Relaxed crystal structures

Y15FeGe16O56 (Cm), relaxed in r2SCAN:
{"group": "Cm", "cell": {"a": 13.971, "b": 14.007, "c": 9.902, "beta": 90.44}, "sites": [["Y", "2a", 0, 0, 0], ["Y", "2a", 0.2515, 0, 0.996], ["Y", "2a", 0.5086, 0, 0.0063], ["Y", "4b", 0.1245, 0.3758, 0.7504], ["Y", "4b", 0.1246, 0.125, 0.7466], ["Y", "4b", 0.2485, 0.25, 0.4964], ["Y", "4b", 0.3659, 0.3763, 0.2394], ["Y", "4b", 0.3738, 0.1251, 0.2473], ["Y", "4b", 0.4992, 0.2508, 0.4941], ["Fe", "2a", 0.7694, 0, 0.9535], ["Ge", "2a", 0.2487, 0, 0.4973], ["Ge", "2a", 0.4985, 0, 0.4985], ["Ge", "2a", 0.7488, 0, 0.4976], ["Ge", "2a", 0.9985, 0, 0.4937], ["Ge", "4b", 0.1231, 0.1247, 0.2473], ["Ge", "4b", 0.1232, 0.3754, 0.2482], ["Ge", "4b", 0.2478, 0.2506, 0.9997], ["Ge", "4b", 0.3745, 0.1239, 0.7481], ["Ge", "4b", 0.3757, 0.3724, 0.7439], ["Ge", "4b", 0.4987, 0.2499, 0.9971], ["O", "2a", 0.1224, 0, 0.1709], ["O", "2a", 0.1234, 0, 0.873], ["O", "2a", 0.1237, 0, 0.573], ["O", "2a", 0.3735, 0, 0.4212], ["O", "2a", 0.373, 0, 0.8246], ["O", "2a", 0.3778, 0, 0.1212], ["O", "2a", 0.6163, 0, 0.1815], ["O", "2a", 0.6243, 0, 0.5767], ["O", "2a", 0.6414, 0, 0.8856], ["O", "2a", 0.8587, 0, 0.0991], ["O", "2a", 0.8726, 0, 0.4165], ["O", "2a", 0.8749, 0, 0.8179], ["O", "4b", 0.0224, 0.1002, 0.3705], ["O", "4b", 0.0217, 0.1479, 0.1205], ["O", "4b", 0.0219, 0.3977, 0.3755], ["O", "4b", 0.0226, 0.3492, 0.1236], ["O", "4b", 0.1226, 0.2491, 0.325], ["O", "4b", 0.1244, 0.2505, 0.9204], ["O", "4b", 0.1242, 0.2516, 0.6237], ["O", "4b", 0.2225, 0.3453, 0.1278], ["O", "4b", 0.2233, 0.3992, 0.374], ["O", "4b", 0.2242, 0.1473, 0.1215], ["O", "4b", 0.2245, 0.1006, 0.3722], ["O", "4b", 0.2731, 0.1006, 0.6224], ["O", "4b", 0.2736, 0.1512, 0.8716], ["O", "4b", 0.2739, 0.399, 0.6223], ["O", "4b", 0.2762, 0.3549, 0.875], ["O", "4b", 0.3725, 0.2527, 0.3688], ["O", "4b", 0.3742, 0.249, 0.6703], ["O", "4b", 0.3735, 0.25, 0.0724], ["O", "4b", 0.4751, 0.0999, 0.6247], ["O", "4b", 0.4754, 0.3502, 0.8703], ["O", "4b", 0.4747, 0.3993, 0.6204], ["O", "4b", 0.4766, 0.1478, 0.8733]]}

Y15AlGe16O56 (Cm), relaxed in r2SCAN:
{"group": "Cm", "cell": {"a": 13.952, "b": 13.997, "c": 9.897, "beta": 90.55}, "sites": [["Y", "2a", 0, 0, 0], ["Y", "2a", 0.2523, 0, 0.9959], ["Y", "2a", 0.5121, 0, 0.0074], ["Y", "4b", 0.1252, 0.125, 0.7462], ["Y", "4b", 0.125, 0.376, 0.7509], ["Y", "4b", 0.2487, 0.25, 0.4957], ["Y", "4b", 0.3642, 0.3771, 0.2363], ["Y", "4b", 0.3741, 0.1252, 0.2467], ["Y", "4b", 0.4993, 0.2516, 0.4934], ["Al", "2a", 0.7757, 0, 0.9379], ["Ge", "2a", 0.249, 0, 0.497], ["Ge", "2a", 0.4986, 0, 0.4987], ["Ge", "2a", 0.7489, 0, 0.4977], ["Ge", "2a", 0.9987, 0, 0.4926], ["Ge", "4b", 0.1233, 0.1245, 0.247], ["Ge", "4b", 0.1231, 0.3749, 0.2492], ["Ge", "4b", 0.248, 0.2511, 0.9998], ["Ge", "4b", 0.3749, 0.1237, 0.7481], ["Ge", "4b", 0.3764, 0.3721, 0.7434], ["Ge", "4b", 0.4992, 0.2498, 0.9968], ["O", "2a", 0.122, 0, 0.1706], ["O", "2a", 0.1233, 0, 0.8732], ["O", "2a", 0.124, 0, 0.5727], ["O", "2a", 0.3726, 0, 0.8243], ["O", "2a", 0.3737, 0, 0.421], ["O", "2a", 0.3798, 0, 0.1201], ["O", "2a", 0.616, 0, 0.1838], ["O", "2a", 0.6245, 0, 0.5775], ["O", "2a", 0.6505, 0, 0.8898], ["O", "2a", 0.8516, 0, 0.0869], ["O", "2a", 0.8724, 0, 0.4149], ["O", "2a", 0.8748, 0, 0.8156], ["O", "4b", 0.0225, 0.0999, 0.3698], ["O", "4b", 0.0215, 0.1476, 0.1199], ["O", "4b", 0.0218, 0.3973, 0.376], ["O", "4b", 0.0231, 0.349, 0.1237], ["O", "4b", 0.122, 0.2486, 0.3259], ["O", "4b", 0.1251, 0.251, 0.92], ["O", "4b", 0.1246, 0.252, 0.6239], ["O", "4b", 0.2221, 0.3421, 0.1315], ["O", "4b", 0.2231, 0.3991, 0.3747], ["O", "4b", 0.2243, 0.1465, 0.1206], ["O", "4b", 0.2249, 0.1006, 0.3718], ["O", "4b", 0.2734, 0.1007, 0.622], ["O", "4b", 0.2741, 0.1522, 0.8709], ["O", "4b", 0.2741, 0.3988, 0.6226], ["O", "4b", 0.2778, 0.3589, 0.8788], ["O", "4b", 0.3724, 0.2537, 0.3671], ["O", "4b", 0.3743, 0.249, 0.6704], ["O", "4b", 0.3739, 0.2499, 0.0717], ["O", "4b", 0.4754, 0.0998, 0.6252], ["O", "4b", 0.475, 0.3992, 0.6195], ["O", "4b", 0.4763, 0.3499, 0.8696], ["O", "4b", 0.4775, 0.1471, 0.8734]]}

Y15TiGe16O56 (Cm), relaxed in r2SCAN:
{"group": "Cm", "cell": {"a": 13.975, "b": 14.008, "c": 9.904, "beta": 90.23}, "sites": [["Y", "2a", 0, 0, 0], ["Y", "2a", 0.2508, 0, 0.9945], ["Y", "2a", 0.5072, 0, 0.0029], ["Y", "4b", 0.1234, 0.1249, 0.7455], ["Y", "4b", 0.1234, 0.3755, 0.7486], ["Y", "4b", 0.2478, 0.2498, 0.4954], ["Y", "4b", 0.3668, 0.3756, 0.2406], ["Y", "4b", 0.3733, 0.1249, 0.2456], ["Y", "4b", 0.4985, 0.2503, 0.4933], ["Ti", "2a", 0.7673, 0, 0.9609], ["Ge", "2a", 0.248, 0, 0.496], ["Ge", "2a", 0.498, 0, 0.4965], ["Ge", "2a", 0.7479, 0, 0.4963], ["Ge", "2a", 0.9977, 0, 0.4935], ["Ge", "4b", 0.1227, 0.1249, 0.2462], ["Ge", "4b", 0.1232, 0.3756, 0.2459], ["Ge", "4b", 0.2471, 0.2507, 0.9977], ["Ge", "4b", 0.3737, 0.1241, 0.7466], ["Ge", "4b", 0.374, 0.3726, 0.7437], ["Ge", "4b", 0.4979, 0.2501, 0.9958], ["O", "2a", 0.122, 0, 0.1698], ["O", "2a", 0.1229, 0, 0.572], ["O", "2a", 0.1229, 0, 0.872], ["O", "2a", 0.3729, 0, 0.4195], ["O", "2a", 0.3726, 0, 0.8229], ["O", "2a", 0.3767, 0, 0.1195], ["O", "2a", 0.6189, 0, 0.176], ["O", "2a", 0.6234, 0, 0.5742], ["O", "2a", 0.6366, 0, 0.8787], ["O", "2a", 0.861, 0, 0.1047], ["O", "2a", 0.8703, 0, 0.8201], ["O", "2a", 0.8722, 0, 0.4162], ["O", "4b", 0.0212, 0.1481, 0.12], ["O", "4b", 0.0218, 0.1005, 0.3701], ["O", "4b", 0.0224, 0.3495, 0.1217], ["O", "4b", 0.0218, 0.3983, 0.3727], ["O", "4b", 0.1224, 0.2495, 0.323], ["O", "4b", 0.1233, 0.2499, 0.9194], ["O", "4b", 0.1231, 0.2508, 0.6219], ["O", "4b", 0.2232, 0.3472, 0.1246], ["O", "4b", 0.223, 0.3991, 0.3722], ["O", "4b", 0.2238, 0.1006, 0.371], ["O", "4b", 0.2236, 0.1479, 0.1204], ["O", "4b", 0.2723, 0.1006, 0.6211], ["O", "4b", 0.2728, 0.1509, 0.8704], ["O", "4b", 0.2729, 0.3989, 0.6208], ["O", "4b", 0.2735, 0.3548, 0.8733], ["O", "4b", 0.3722, 0.2517, 0.3684], ["O", "4b", 0.3732, 0.2492, 0.6694], ["O", "4b", 0.3729, 0.25, 0.0711], ["O", "4b", 0.4741, 0.1002, 0.6223], ["O", "4b", 0.474, 0.3509, 0.87], ["O", "4b", 0.4736, 0.3997, 0.6203], ["O", "4b", 0.4754, 0.1484, 0.8715]]}

Y15NiGe16O56 (Cm), relaxed in r2SCAN:
{"group": "Cm", "cell": {"a": 13.973, "b": 13.997, "c": 9.901, "beta": 90.45}, "sites": [["Y", "2a", 0, 0, 0], ["Y", "2a", 0.2521, 0, 0.9976], ["Y", "2a", 0.51, 0, 0.0072], ["Y", "4b", 0.1254, 0.1252, 0.7477], ["Y", "4b", 0.1257, 0.3764, 0.752], ["Y", "4b", 0.2491, 0.2502, 0.4975], ["Y", "4b", 0.3666, 0.3768, 0.2397], ["Y", "4b", 0.3745, 0.1251, 0.2487], ["Y", "4b", 0.4997, 0.2508, 0.4956], ["Ni", "2a", 0.7697, 0, 0.9561], ["Ge", "2a", 0.2493, 0, 0.4986], ["Ge", "2a", 0.499, 0, 0.5001], ["Ge", "2a", 0.7494, 0, 0.4985], ["Ge", "2a", 0.9992, 0, 0.4947], ["Ge", "4b", 0.1234, 0.3755, 0.2499], ["Ge", "4b", 0.1236, 0.1246, 0.2486], ["Ge", "4b", 0.248, 0.2504, 0.0015], ["Ge", "4b", 0.3752, 0.124, 0.7495], ["Ge", "4b", 0.3764, 0.3731, 0.7454], ["Ge", "4b", 0.4993, 0.2499, 0.9983], ["O", "2a", 0.1233, 0, 0.1722], ["O", "2a", 0.1244, 0, 0.5741], ["O", "2a", 0.1245, 0, 0.8738], ["O", "2a", 0.373, 0, 0.8259], ["O", "2a", 0.374, 0, 0.4225], ["O", "2a", 0.3785, 0, 0.1223], ["O", "2a", 0.6163, 0, 0.1836], ["O", "2a", 0.6249, 0, 0.5776], ["O", "2a", 0.6416, 0, 0.8864], ["O", "2a", 0.8605, 0, 0.0996], ["O", "2a", 0.8733, 0, 0.4173], ["O", "2a", 0.8774, 0, 0.8216], ["O", "4b", 0.0224, 0.148, 0.1218], ["O", "4b", 0.0223, 0.3975, 0.3771], ["O", "4b", 0.0231, 0.1003, 0.3719], ["O", "4b", 0.023, 0.3491, 0.1251], ["O", "4b", 0.1232, 0.2492, 0.3261], ["O", "4b", 0.1251, 0.2506, 0.9218], ["O", "4b", 0.1248, 0.2517, 0.6247], ["O", "4b", 0.2228, 0.3454, 0.1289], ["O", "4b", 0.2238, 0.3992, 0.3751], ["O", "4b", 0.2251, 0.1007, 0.3735], ["O", "4b", 0.2248, 0.1475, 0.1229], ["O", "4b", 0.2738, 0.1008, 0.6237], ["O", "4b", 0.2743, 0.1519, 0.8727], ["O", "4b", 0.2749, 0.3993, 0.6234], ["O", "4b", 0.2759, 0.3559, 0.8754], ["O", "4b", 0.3732, 0.253, 0.3698], ["O", "4b", 0.3745, 0.2494, 0.6721], ["O", "4b", 0.3738, 0.2504, 0.0732], ["O", "4b", 0.4754, 0.1, 0.626], ["O", "4b", 0.4753, 0.3997, 0.622], ["O", "4b", 0.4761, 0.3498, 0.8714], ["O", "4b", 0.4771, 0.1477, 0.8747]]}

Y15GaGe16O56 (Cm), relaxed in r2SCAN:
{"group": "Cm", "cell": {"a": 13.962, "b": 14.012, "c": 9.901, "beta": 90.52}, "sites": [["Y", "2a", 0, 0, 0], ["Y", "2a", 0.2517, 0, 0.9956], ["Y", "2a", 0.5099, 0, 0.0072], ["Y", "4b", 0.1241, 0.3756, 0.7501], ["Y", "4b", 0.1246, 0.125, 0.7462], ["Y", "4b", 0.2482, 0.2499, 0.4958], ["Y", "4b", 0.3644, 0.3764, 0.2379], ["Y", "4b", 0.3736, 0.1251, 0.2469], ["Y", "4b", 0.4989, 0.2513, 0.4933], ["Ga", "2a", 0.7729, 0, 0.9434], ["Ge", "2a", 0.2485, 0, 0.4969], ["Ge", "2a", 0.4982, 0, 0.4983], ["Ge", "2a", 0.7485, 0, 0.4976], ["Ge", "2a", 0.9983, 0, 0.4928], ["Ge", "4b", 0.1228, 0.1245, 0.247], ["Ge", "4b", 0.1229, 0.3751, 0.2485], ["Ge", "4b", 0.2475, 0.2506, 0.9996], ["Ge", "4b", 0.3743, 0.1237, 0.7479], ["Ge", "4b", 0.3759, 0.3719, 0.743], ["Ge", "4b", 0.4986, 0.2499, 0.9968], ["O", "2a", 0.1217, 0, 0.1706], ["O", "2a", 0.1235, 0, 0.5726], ["O", "2a", 0.1229, 0, 0.8729], ["O", "2a", 0.3732, 0, 0.421], ["O", "2a", 0.3727, 0, 0.8243], ["O", "2a", 0.3785, 0, 0.1206], ["O", "2a", 0.6157, 0, 0.1827], ["O", "2a", 0.6241, 0, 0.5771], ["O", "2a", 0.6455, 0, 0.8882], ["O", "2a", 0.8541, 0, 0.0931], ["O", "2a", 0.8721, 0, 0.4154], ["O", "2a", 0.8762, 0, 0.8149], ["O", "4b", 0.0212, 0.1477, 0.12], ["O", "4b", 0.022, 0.1, 0.3698], ["O", "4b", 0.0215, 0.3975, 0.3756], ["O", "4b", 0.0225, 0.3492, 0.1235], ["O", "4b", 0.1218, 0.2488, 0.3255], ["O", "4b", 0.1243, 0.2506, 0.9201], ["O", "4b", 0.124, 0.2517, 0.6236], ["O", "4b", 0.222, 0.3427, 0.1303], ["O", "4b", 0.2228, 0.3991, 0.3744], ["O", "4b", 0.2243, 0.1006, 0.3719], ["O", "4b", 0.2239, 0.1466, 0.1208], ["O", "4b", 0.2729, 0.1006, 0.622], ["O", "4b", 0.2735, 0.1513, 0.8711], ["O", "4b", 0.2736, 0.3989, 0.6224], ["O", "4b", 0.2766, 0.3554, 0.8759], ["O", "4b", 0.372, 0.2531, 0.3678], ["O", "4b", 0.3734, 0.2497, 0.072], ["O", "4b", 0.374, 0.2488, 0.6698], ["O", "4b", 0.475, 0.0998, 0.6248], ["O", "4b", 0.4754, 0.3499, 0.8697], ["O", "4b", 0.4746, 0.399, 0.6193], ["O", "4b", 0.4768, 0.1474, 0.8731]]}

Y15MnGe16O56 (Cm), relaxed in r2SCAN:
{"group": "Cm", "cell": {"a": 13.966, "b": 14.001, "c": 9.892, "beta": 90.3}, "sites": [["Y", "2a", 0, 0, 0], ["Y", "2a", 0.2531, 0, 0.0008], ["Y", "2a", 0.509, 0, 0.0078], ["Y", "4b", 0.0016, 0.2494, 0.5002], ["Y", "4b", 0.1271, 0.1249, 0.751], ["Y", "4b", 0.1292, 0.3753, 0.7549], ["Y", "4b", 0.2515, 0.2499, 0.5011], ["Y", "4b", 0.3709, 0.3758, 0.2454], ["Y", "4b", 0.3767, 0.125, 0.2516], ["Mn", "2a", 0.7605, 0, 0.9827], ["Ge", "2a", 0.0012, 0, 0.4994], ["Ge", "2a", 0.2516, 0, 0.5016], ["Ge", "2a", 0.5015, 0, 0.5028], ["Ge", "2a", 0.7515, 0, 0.5017], ["Ge", "4b", 0.0016, 0.25, 0.0015], ["Ge", "4b", 0.1259, 0.1245, 0.2514], ["Ge", "4b", 0.1264, 0.3754, 0.2519], ["Ge", "4b", 0.2511, 0.2505, 0.0027], ["Ge", "4b", 0.3774, 0.1243, 0.7522], ["Ge", "4b", 0.377, 0.3746, 0.751], ["O", "2a", 0.1256, 0, 0.1747], ["O", "2a", 0.1257, 0, 0.8772], ["O", "2a", 0.1266, 0, 0.5776], ["O", "2a", 0.3765, 0, 0.4253], ["O", "2a", 0.3768, 0, 0.8286], ["O", "2a", 0.38, 0, 0.1252], ["O", "2a", 0.6226, 0, 0.1806], ["O", "2a", 0.6271, 0, 0.5813], ["O", "2a", 0.6449, 0, 0.8904], ["O", "2a", 0.8612, 0, 0.1054], ["O", "2a", 0.8756, 0, 0.4209], ["O", "2a", 0.8759, 0, 0.8264], ["O", "4b", 0.024, 0.1478, 0.1255], ["O", "4b", 0.0252, 0.1004, 0.3754], ["O", "4b", 0.0253, 0.3985, 0.3785], ["O", "4b", 0.0257, 0.3497, 0.1275], ["O", "4b", 0.1259, 0.2495, 0.3284], ["O", "4b", 0.1269, 0.2497, 0.9252], ["O", "4b", 0.127, 0.2514, 0.6281], ["O", "4b", 0.2262, 0.3487, 0.1288], ["O", "4b", 0.2264, 0.3992, 0.3777], ["O", "4b", 0.2273, 0.1006, 0.3765], ["O", "4b", 0.227, 0.1484, 0.1263], ["O", "4b", 0.276, 0.1007, 0.6266], ["O", "4b", 0.2764, 0.15, 0.8764], ["O", "4b", 0.2764, 0.3991, 0.6265], ["O", "4b", 0.2771, 0.3526, 0.8791], ["O", "4b", 0.3765, 0.2497, 0.0772], ["O", "4b", 0.3758, 0.2522, 0.3736], ["O", "4b", 0.3768, 0.2497, 0.6755], ["O", "4b", 0.4771, 0.3996, 0.6256], ["O", "4b", 0.4779, 0.1004, 0.6281], ["O", "4b", 0.4777, 0.3504, 0.8755], ["O", "4b", 0.4796, 0.1477, 0.8774]]}

LuY15Ge16O56 (R-3m), relaxed in r2SCAN:
{"group": "R-3m", "cell": {"a": 14.012, "c": 17.164}, "sites": [["Lu", "3a", 0, 0, 0], ["Y", "9e", 0.5, 0, 0], ["Y", "18g", 0.25, 0, 0.5], ["Y", "18h", 0.0832, 0.9168, 0.1661], ["Ge", "3b", 0, 0, 0.5], ["Ge", "9d", 0.5, 0, 0.5], ["Ge", "18f", 0.2497, 0, 0], ["Ge", "18h", 0.0833, 0.9167, 0.6667], ["O", "6c", 0, 0, 0.123], ["O", "18h", 0.0672, 0.9328, 0.3078], ["O", "18h", 0.0671, 0.9329, 0.5579], ["O", "18h", 0.0989, 0.9011, 0.0251], ["O", "18h", 0.0994, 0.9006, 0.7756], ["O", "18h", 0.1665, 0.8335, 0.2083], ["O", "36i", 0.0324, 0.2662, 0.8912], ["O", "36i", 0.0327, 0.2664, 0.6412]]}

Y15Ge16VO56 (Cm), relaxed in r2SCAN:
{"group": "Cm", "cell": {"a": 13.986, "b": 13.984, "c": 9.9, "beta": 90.29}, "sites": [["Y", "2a", 0, 0, 0], ["Y", "2a", 0.2511, 0, 0.9976], ["Y", "2a", 0.5071, 0, 0.0056], ["Y", "4b", 0.1248, 0.1252, 0.7477], ["Y", "4b", 0.1245, 0.3762, 0.7511], ["Y", "4b", 0.2488, 0.2503, 0.4977], ["Y", "4b", 0.3678, 0.3765, 0.2416], ["Y", "4b", 0.374, 0.1252, 0.2484], ["Y", "4b", 0.4993, 0.2505, 0.4958], ["Ge", "2a", 0.2489, 0, 0.4984], ["Ge", "2a", 0.4986, 0, 0.4994], ["Ge", "2a", 0.749, 0, 0.4984], ["Ge", "2a", 0.9988, 0, 0.4955], ["Ge", "4b", 0.1236, 0.1249, 0.2483], ["Ge", "4b", 0.1235, 0.3758, 0.2487], ["Ge", "4b", 0.2477, 0.2516, 0.0006], ["Ge", "4b", 0.3744, 0.1244, 0.7493], ["Ge", "4b", 0.3754, 0.3737, 0.7463], ["Ge", "4b", 0.4989, 0.2499, 0.9982], ["V", "2a", 0.7664, 0, 0.9622], ["O", "2a", 0.1236, 0, 0.1719], ["O", "2a", 0.1239, 0, 0.5742], ["O", "2a", 0.1243, 0, 0.8736], ["O", "2a", 0.3725, 0, 0.8258], ["O", "2a", 0.3736, 0, 0.4222], ["O", "2a", 0.377, 0, 0.1225], ["O", "2a", 0.6174, 0, 0.1801], ["O", "2a", 0.6242, 0, 0.577], ["O", "2a", 0.6372, 0, 0.8839], ["O", "2a", 0.8631, 0, 0.1044], ["O", "2a", 0.8732, 0, 0.418], ["O", "2a", 0.8753, 0, 0.8252], ["O", "4b", 0.0224, 0.1482, 0.122], ["O", "4b", 0.0223, 0.398, 0.3759], ["O", "4b", 0.0229, 0.1005, 0.3721], ["O", "4b", 0.0226, 0.3493, 0.1246], ["O", "4b", 0.1234, 0.2497, 0.3251], ["O", "4b", 0.1241, 0.2514, 0.6241], ["O", "4b", 0.1245, 0.2508, 0.9216], ["O", "4b", 0.2233, 0.3494, 0.1255], ["O", "4b", 0.2244, 0.1487, 0.1229], ["O", "4b", 0.2238, 0.3993, 0.3746], ["O", "4b", 0.2247, 0.1008, 0.3734], ["O", "4b", 0.2733, 0.1008, 0.6236], ["O", "4b", 0.2736, 0.1522, 0.8727], ["O", "4b", 0.2744, 0.3583, 0.8766], ["O", "4b", 0.2742, 0.3995, 0.6235], ["O", "4b", 0.3734, 0.2508, 0.0732], ["O", "4b", 0.373, 0.2524, 0.3706], ["O", "4b", 0.3737, 0.2498, 0.6724], ["O", "4b", 0.4747, 0.1003, 0.6252], ["O", "4b", 0.4755, 0.35, 0.8717], ["O", "4b", 0.4747, 0.3998, 0.6225], ["O", "4b", 0.4761, 0.148, 0.8743]]}
